Relaxed structures: Cu(111) on TiN(110) (rock salt structure)

The metal film is strained to fit the substrate, and the learned potential PET-MAD placed it. DFT then relaxed the substrate's upper half and the film's two nearest planes, with the rest of the film rigid.

The substrate's slab alone (30 N and 30 Ti atoms), relaxed in r2SCAN+rVV10:
60
Lattice="-5.9753 4.2251 0 -2.9876 -8.4503 0 0 0 26.8474" pbc="T T F"
N -7.469 -4.224 5.5
N -4.482 -4.224 5.5
N -1.494 -4.224 5.5
N -4.482 0.001 5.5
N -1.494 0.001 5.5
Ti -4.482 -6.338 5.639
Ti -7.469 -2.113 5.639
Ti -4.482 -2.113 5.639
Ti -1.494 -2.113 5.639
Ti -4.482 2.112 5.639
N -2.988 -6.338 6.949
Ti -5.976 -4.225 6.859
Ti -2.989 -4.225 6.859
N -5.975 -2.113 6.949
N -2.988 -2.113 6.949
Ti -5.976 0 6.859
Ti -2.989 0 6.859
Ti -0.001 0 6.859
N -5.975 2.112 6.949
N -2.988 2.112 6.949
Ti -4.481 -6.338 8.447
N -7.469 -4.225 8.447
N -4.481 -4.225 8.447
N -1.494 -4.225 8.447
Ti -7.469 -2.113 8.447
Ti -4.481 -2.113 8.447
Ti -1.494 -2.112 8.447
N -4.481 0 8.447
N -1.494 0 8.447
Ti -4.481 2.113 8.447
N -2.988 -6.338 9.946
N -5.975 -2.113 9.946
N -2.988 -2.113 9.946
N -5.975 2.112 9.946
N -2.988 2.112 9.946
Ti -5.975 -4.225 9.975
Ti -2.987 -4.225 9.975
Ti -5.975 0 9.975
Ti -2.987 0 9.975
Ti 0 0 9.975
Ti -4.482 -6.338 11.545
N -7.47 -4.226 11.461
N -4.482 -4.226 11.461
N -1.494 -4.226 11.461
Ti -7.47 -2.113 11.545
Ti -4.482 -2.113 11.545
Ti -1.494 -2.113 11.545
N -4.482 -0.001 11.461
N -1.494 -0.001 11.461
Ti -4.482 2.112 11.545
Ti -5.976 -4.226 12.77
Ti -2.988 -4.226 12.77
Ti -5.976 -0.001 12.77
Ti -2.988 -0.001 12.77
Ti -0.001 -0.001 12.77
N -2.988 -6.338 12.903
N -5.976 -2.113 12.903
N -2.988 -2.113 12.903
N -5.976 2.112 12.903
N -2.988 2.112 12.903

The strained film alone (48 Cu atoms), relaxed in r2SCAN+rVV10:
48
Lattice="-5.9753 4.2251 0 -2.9876 -8.4503 0 0 0 26.8474" pbc="T T F"
Cu -3.042 -6.653 15.124
Cu -5.034 -5.244 15.124
Cu -2.793 -4.188 15.124
Cu -7.026 -3.836 15.124
Cu -4.785 -2.779 15.124
Cu -2.544 -1.723 15.124
Cu -6.777 -1.371 15.124
Cu -0.303 -0.667 15.124
Cu -4.536 -0.315 15.124
Cu -2.295 0.741 15.124
Cu -6.528 1.094 15.124
Cu -4.287 2.15 15.124
Cu -4.461 -6.545 17.199
Cu -2.22 -5.488 17.199
Cu -6.452 -5.136 17.199
Cu -4.212 -4.08 17.199
Cu -8.444 -3.728 17.199
Cu -1.971 -3.024 17.199
Cu -6.203 -2.672 17.199
Cu -3.963 -1.615 17.199
Cu -1.722 -0.559 17.199
Cu -5.955 -0.207 17.199
Cu -3.714 0.849 17.199
Cu -5.705 2.258 17.199
Cu -3.638 -5.378 19.277
Cu -5.63 -3.97 19.277
Cu -3.389 -2.914 19.277
Cu -7.622 -2.562 19.277
Cu -1.149 -1.857 19.277
Cu -5.381 -1.505 19.277
Cu -3.14 -0.449 19.277
Cu -7.373 -0.097 19.277
Cu -0.9 0.607 19.277
Cu -5.132 0.959 19.277
Cu -2.891 2.016 19.277
Cu -4.883 3.424 19.277
Cu -3.057 -6.669 21.333
Cu -5.049 -5.261 21.333
Cu -2.808 -4.205 21.333
Cu -7.041 -3.853 21.333
Cu -4.8 -2.796 21.333
Cu -2.559 -1.74 21.333
Cu -6.792 -1.388 21.333
Cu -0.319 -0.684 21.333
Cu -4.551 -0.332 21.333
Cu -2.31 0.725 21.333
Cu -6.543 1.077 21.333
Cu -4.302 2.133 21.333
